Relaxed surfaces of Ga2SnTe (I-42d)

Miller indices refer to the conventional cell with roughly a = 6.3 Å, c = 12.7 Å. A slab's termination, or an adsorbate's site, needn't be the most stable one. Unless it was free, the lattice is the bulk crystal's, which may come from another functional.

A (110) slab (8 Ga, 4 Sn and 4 Te atoms), relaxed in RPBE:
16
Lattice="7.8509 0 0 -2.6812 7.3788 0 0 0 21.2056" pbc="T T F"
Sn -1.234 3.487 6.72
Te 3.838 0.11 7.145
Ga 4.191 2.789 7.771
Ga -1.131 6.059 7.765
Ga -0.101 2.945 9.213
Te 7.73 0.077 9.521
Sn 2.453 3.828 9.528
Ga 2.349 6.53 9.486
Sn 3.793 0.138 11.677
Ga 3.689 2.84 11.719
Te 6.389 3.766 11.685
Ga -1.442 6.635 11.993
Ga 0.21 2.369 13.441
Ga 2.851 6.478 13.435
Te 2.497 3.799 14.061
Sn -2.575 7.177 14.485

A (110) slab with CO added as an adsorbate (1 C, 8 Ga, 1 O, 4 Sn and 4 Te atoms), relaxed in RPBE with the first 8 atoms held:
18
Lattice="7.8509 0 0 -2.6812 7.3788 0 0 0 21.2056" pbc="T T F"
Sn -1.234 3.487 5.47
Te 3.838 0.11 5.895
Ga 4.191 2.789 6.521
Ga -1.131 6.059 6.515
Ga -0.101 2.945 7.963
Ga 2.349 6.53 8.236
Te 7.73 0.077 8.271
Sn 2.453 3.828 8.278
Sn 3.811 0.149 10.404
Te 6.393 3.797 10.429
Ga 3.704 2.843 10.467
Ga -1.424 6.686 10.745
Ga 0.166 2.372 12.181
Ga 2.725 6.475 12.301
Te 2.482 3.751 12.814
Sn -2.606 7.191 13.221
C 1.713 6.854 14.236
O 1.427 7.143 15.31
